Relaxed surfaces of La4Pb3 (I-43d)

Miller indices refer to the conventional cell with roughly a = 9.7 Å. A slab's termination, or an adsorbate's site, needn't be the most stable one. Unless it was free, the lattice is the bulk crystal's, which may come from another functional.

A (100) slab (48 La and 36 Pb atoms), relaxed in PBEsol with the first 34 atoms held:
84
Lattice="9.7668 0 0 0 19.5336 0 0 0 30.2902" pbc="T T F"
La 8.016 1.75 12.703
La 6.634 8.016 12.703
La 8.016 11.517 12.703
La 6.634 17.783 12.703
Pb 7.325 4.883 13.233
Pb 7.325 14.65 13.233
La 4.192 4.192 13.762
La 0.691 5.575 13.762
La 4.192 13.959 13.762
La 0.691 15.342 13.762
Pb 1.221 2.442 14.454
Pb 3.663 7.325 14.454
Pb 1.221 12.209 14.454
Pb 3.663 17.092 14.454
La 4.192 0.691 15.145
La 0.691 9.075 15.145
La 4.192 10.458 15.145
La 0.691 18.842 15.145
Pb 7.325 0 15.675
Pb 7.325 9.767 15.675
La 8.016 3.133 16.204
La 6.634 6.634 16.204
La 8.016 12.9 16.204
La 6.634 16.401 16.204
Pb 4.883 3.663 16.895
Pb 0 6.104 16.895
Pb 4.883 13.429 16.895
Pb 0 15.871 16.895
La 1.75 3.133 17.587
La 3.133 6.634 17.587
La 1.75 12.9 17.587
La 3.133 16.401 17.587
Pb 2.442 0 18.116
Pb 2.442 9.767 18.116
La 3.528 6.563 8.096
La 3.528 16.33 8.096
Pb 2.426 9.445 8.461
Pb 2.426 19.211 8.461
La 5.465 0.607 8.969
La 9.067 9.17 9.024
La 5.465 10.374 8.969
La 9.067 18.936 9.024
Pb 6.329 7.302 9.426
Pb 6.329 17.069 9.426
Pb 8.27 2.417 9.51
Pb 8.27 12.183 9.51
La 9.059 5.506 10.343
La 9.059 15.273 10.343
La 5.662 4.237 10.47
La 5.662 14.004 10.47
Pb 2.474 4.962 10.712
Pb 2.474 14.729 10.712
La 1.735 1.85 11.082
La 1.735 11.617 11.082
La 3.101 8.074 11.406
La 3.101 17.841 11.406
Pb 4.821 1.231 12.022
Pb 9.751 8.549 12.05
Pb 4.821 10.997 12.022
Pb 9.751 18.315 12.05
La 5.51 0.662 18.465
La 9.14 9.105 18.468
La 5.51 10.429 18.465
La 9.14 18.872 18.468
Pb 8.357 2.429 19.501
Pb 6.29 7.338 19.502
Pb 8.357 12.195 19.501
Pb 6.29 17.104 19.502
La 5.506 4.134 20.064
La 9.142 5.633 20.063
La 5.506 13.901 20.064
La 9.142 15.4 20.063
Pb 2.442 4.883 20.412
Pb 2.442 14.649 20.412
La 1.429 1.763 21.04
La 3.451 8.005 21.04
La 1.429 11.53 21.04
La 3.451 17.771 21.04
Pb 4.509 1.34 21.541
Pb 0.37 8.428 21.542
Pb 4.509 11.107 21.541
Pb 0.37 18.194 21.542
La 7.322 0 21.643
La 7.322 9.767 21.643

A (100) slab (24 La and 18 Pb atoms), relaxed in PBEsol with the first 17 atoms held:
42
Lattice="9.7668 0 0 0 9.7668 0 0 0 29.7607" pbc="T T F"
La 1.75 6.634 12.174
La 8.016 8.016 12.174
Pb 4.883 7.325 12.703
La 4.192 0.691 13.233
La 5.575 4.192 13.233
Pb 7.325 1.221 13.924
Pb 2.442 3.663 13.924
La 0.691 0.691 14.616
La 9.075 4.192 14.616
Pb 0 7.325 15.145
La 3.133 6.634 15.675
La 6.634 8.016 15.675
Pb 3.663 0 16.366
Pb 6.104 4.883 16.366
La 6.634 1.75 17.057
La 3.133 3.133 17.057
Pb 0 2.442 17.587
Pb 0 2.442 8
La 9.218 5.549 8.472
La 0.549 9.101 8.472
Pb 2.443 6.397 9.018
Pb 7.324 8.254 9.018
La 5.513 5.544 9.775
La 4.254 9.106 9.775
Pb 4.883 2.442 10.431
La 7.987 1.713 10.683
La 1.78 3.171 10.683
Pb 1.248 0.028 11.519
Pb 8.518 4.856 11.519
La 9.117 5.595 18.064
La 0.65 9.055 18.064
Pb 2.543 6.114 18.822
Pb 7.224 8.536 18.822
La 5.668 5.508 19.525
La 4.099 9.142 19.525
Pb 4.883 2.442 19.941
La 8.028 1.855 20.44
La 1.739 3.029 20.44
Pb 8.831 4.936 21.27
Pb 0.936 9.714 21.27
La 1.708 6.725 21.765
La 8.059 7.925 21.765

A (310) slab (32 La and 24 Pb atoms), relaxed in PBEsol with the first 25 atoms held:
56
Lattice="9.7668 0 0 -4.8834 15.4427 0 0 0 27.6592" pbc="T T F"
La 0.691 2.214 12.118
Pb -2.442 8.107 12.067
Pb 0 11.968 12.067
La 4.192 7.284 12.35
La 1.75 15.005 12.35
Pb 1.221 5.405 12.453
La 4.192 3.526 12.555
La -3.133 11.247 12.555
Pb 7.325 2.702 12.839
La 0.691 8.596 12.788
Pb 4.883 14.284 12.839
La -1.75 14.568 13.662
Pb 3.663 10.038 13.997
La 8.016 5.507 14.332
Pb 2.442 1.93 15.155
Pb 4.883 5.791 15.155
La 0.691 11.48 15.206
La 9.075 1.107 15.439
La 6.634 8.828 15.439
Pb 1.221 14.671 15.541
La 1.75 5.07 15.644
La 4.192 12.791 15.644
La 5.575 2.419 15.876
Pb 0 8.107 15.927
Pb -2.442 11.968 15.927
Pb -1.179 7.055 8.08
La 3.135 2.532 8.39
Pb 0.103 2.815 9.004
La 5.629 8.344 9.078
Pb 2.373 14.328 9.116
La 1.663 5.791 9.236
Pb -3.447 11.661 9.354
La -0.671 13.517 9.355
La 6.729 2.022 9.539
La -0.662 9.769 9.547
Pb 4.854 4.989 9.589
La -4.282 14.814 9.701
Pb 2.475 8.814 9.874
La 7.975 5.279 10.642
Pb 3.656 0.767 10.916
La 3.161 11.703 11.052
La 3.143 8.374 16.935
Pb 8.528 3.859 17.093
La -1.748 14.828 17.36
Pb 2.373 11.258 18.187
La 5.485 5.244 18.286
La -0.727 10.313 18.288
La 1.869 2.614 18.413
Pb 4.94 15.063 18.393
La -0.665 6.554 18.649
La 1.814 14.34 18.642
Pb 6.331 8.43 18.678
La 5.5 11.592 18.732
Pb 2.382 5.749 18.873
Pb 4.963 1.72 19.018
La 8.02 2.052 19.586

A (211) slab (24 La and 18 Pb atoms), relaxed in PBEsol with the first 18 atoms held:
42
Lattice="8.4583 0 0 0 13.8123 0 0 0 27.3016" pbc="T T F"
La 3.83 0 11.507
La 8.059 6.906 11.507
La 5.24 9.382 11.807
La 1.011 11.337 11.807
La 2.607 3.453 12.372
La 6.836 3.453 12.372
Pb 0.705 0.863 12.87
Pb 4.934 6.043 12.87
La 2.42 7.884 13.801
La 6.649 12.835 13.801
Pb 7.753 9.496 13.867
Pb 3.524 11.223 13.867
Pb 4.934 1.727 14.365
Pb 0.705 5.18 14.365
La 2.42 0 15.494
La 6.649 6.906 15.494
La 8.059 2.475 15.795
La 3.83 4.431 15.795
La 2.486 2.127 8.136
La 6.715 4.779 8.136
La 8.278 10.227 8.594
La 4.049 10.491 8.594
Pb 6.115 7.849 8.781
Pb 1.886 12.869 8.781
Pb 4.973 2.73 9.836
Pb 0.744 4.176 9.836
La 7.924 0.926 9.899
La 3.695 5.98 9.899
Pb 2.075 8.672 10.358
Pb 6.304 12.047 10.358
La 1.19 10.33 16.558
La 5.419 10.389 16.558
Pb 3.443 7.692 16.828
Pb 7.672 13.027 16.828
La 5.132 1.112 17.836
Pb 2.178 2.646 17.844
Pb 6.407 4.26 17.844
La 0.903 5.794 17.836
Pb 7.659 8.507 18.249
Pb 3.43 12.212 18.249
La 1.028 0.088 19.19
La 5.257 6.818 19.19

A (321) slab (32 La and 24 Pb atoms), relaxed in PBEsol with the first 27 atoms held:
56
Lattice="8.4583 0 0 -2.8194 21.0987 0 0 0 27.5593" pbc="T T F"
La -0.399 12.37 11.735
Pb 6.344 9.607 11.779
La -0.399 4.308 11.908
La 2.607 0.754 12.105
La 6.836 0.754 12.105
Pb 4.934 13.94 12.105
Pb -2.115 19.215 12.105
Pb 0.705 15.636 12.431
La 5.24 6.682 12.671
La 3.83 17.231 12.671
La 1.011 8.602 13.041
Pb 4.934 3.202 13.084
La 3.83 11.09 13.214
Pb 2.115 19.78 13.736
La 2.42 4.834 14.346
Pb 0.705 2.072 14.389
La -0.399 17.871 14.519
Pb -0.705 6.405 14.715
Pb 0.705 11.68 14.715
La -1.622 14.317 14.715
La 2.607 14.317 14.715
Pb 3.524 8.1 15.042
La 6.649 9.696 15.281
La 5.24 20.245 15.281
La 3.83 1.067 15.651
Pb 4.934 16.766 15.694
La 6.649 3.554 15.824
La 6.74 2.857 8.259
La 5.038 19.99 9.234
Pb 3.638 17.109 9.288
Pb 4.922 0.543 9.478
Pb 6.133 5.774 9.455
La -0.161 8.169 9.672
La 4.067 8.406 9.745
Pb 0.737 1.93 9.827
La 3.673 3.665 10.106
La 2.543 14.216 10.131
Pb 1.95 10.744 10.336
La -1.919 16.206 10.574
La 1.144 18.699 10.681
Pb 2.103 6.271 11.138
Pb 4.853 12.307 16.273
La 2.327 18.415 16.911
La 2.461 10.341 17.027
Pb 0.582 15.559 16.972
Pb 3.503 4.103 17.316
La 1.216 6.59 17.322
Pb -0.608 19.983 17.305
La 5.634 6.73 17.371
Pb 6.412 0.446 17.637
La -0.667 12.488 17.617
La 0.922 2 17.877
Pb -0.432 9.244 18.144
La -1.757 17.232 18.168
Pb 7.682 4.604 18.829
La 5.31 2.723 19.431

A (411) slab (40 La and 30 Pb atoms), relaxed in PBEsol with the first 28 atoms held:
70
Lattice="13.8123 0 0 -6.9062 14.6502 0 0 0 27.6287" pbc="T T F"
Pb -4.316 13.022 11.637
La 6.906 3.947 11.752
Pb 6.043 7.325 12.213
La 3.453 5.359 12.251
La 11.337 2.672 12.424
La 7.884 9.997 12.424
Pb 5.18 11.802 12.5
Pb -2.59 8.953 12.788
La 6.906 14.528 12.903
La 3.453 1.289 13.402
Pb 0.863 3.256 13.364
La -0.978 5.928 13.575
La 2.475 13.253 13.575
Pb 1.727 7.732 13.651
Pb 9.496 4.883 13.939
La 0 10.458 14.054
Pb -0.863 13.836 14.515
La -3.453 11.87 14.553
La 7.884 1.858 14.726
La 4.431 9.183 14.726
Pb 5.18 3.663 14.802
Pb 11.223 0.814 15.09
La 6.906 6.389 15.205
La -3.453 7.801 15.704
Pb 7.769 9.767 15.666
La 2.475 5.114 15.877
La 5.928 12.439 15.877
Pb -5.18 14.243 15.953
La 4.646 4.279 8.083
Pb 4.452 10.553 8.388
Pb 7.664 4.896 8.773
La 5.949 7.648 8.945
La 10.234 2.998 9.04
La 2.264 0.302 9.209
Pb 8.608 9.465 9.212
Pb 2.767 6.491 9.317
La 6.86 12.191 9.533
Pb 12.898 0.856 9.752
La 3.409 13.326 9.978
La 0.936 3.6 10.112
La -2.521 10.825 10.226
Pb -1.72 5.291 10.295
Pb 4.212 2.389 10.501
La 0.097 7.936 10.617
Pb 0.751 11.369 10.873
La 9.399 6.787 11.139
La 3.435 9.401 11.18
La -0.966 14.117 11.324
Pb 8.669 1.178 11.351
La -0.022 2.341 16.274
Pb 2.593 11.439 16.274
Pb -0.842 5.72 16.786
La 0.918 8.426 16.849
La 4.541 0.968 16.95
La 10.292 3.749 17.026
Pb -1.744 10.306 17.023
La 0.027 12.922 17.414
Pb 4.149 7.352 17.564
Pb 7.684 1.471 17.964
La -4.541 11.641 17.956
La 3.557 14.368 18.014
La 5.827 4.287 18.125
Pb 8.488 6.153 18.095
Pb 2.657 3.02 18.442
La 6.831 8.78 18.552
La 3.639 10.215 18.951
Pb 6.188 12.049 19.126
La 0.901 0.255 19.179
Pb 12.188 2.096 19.253
La 0.2 4.611 19.495
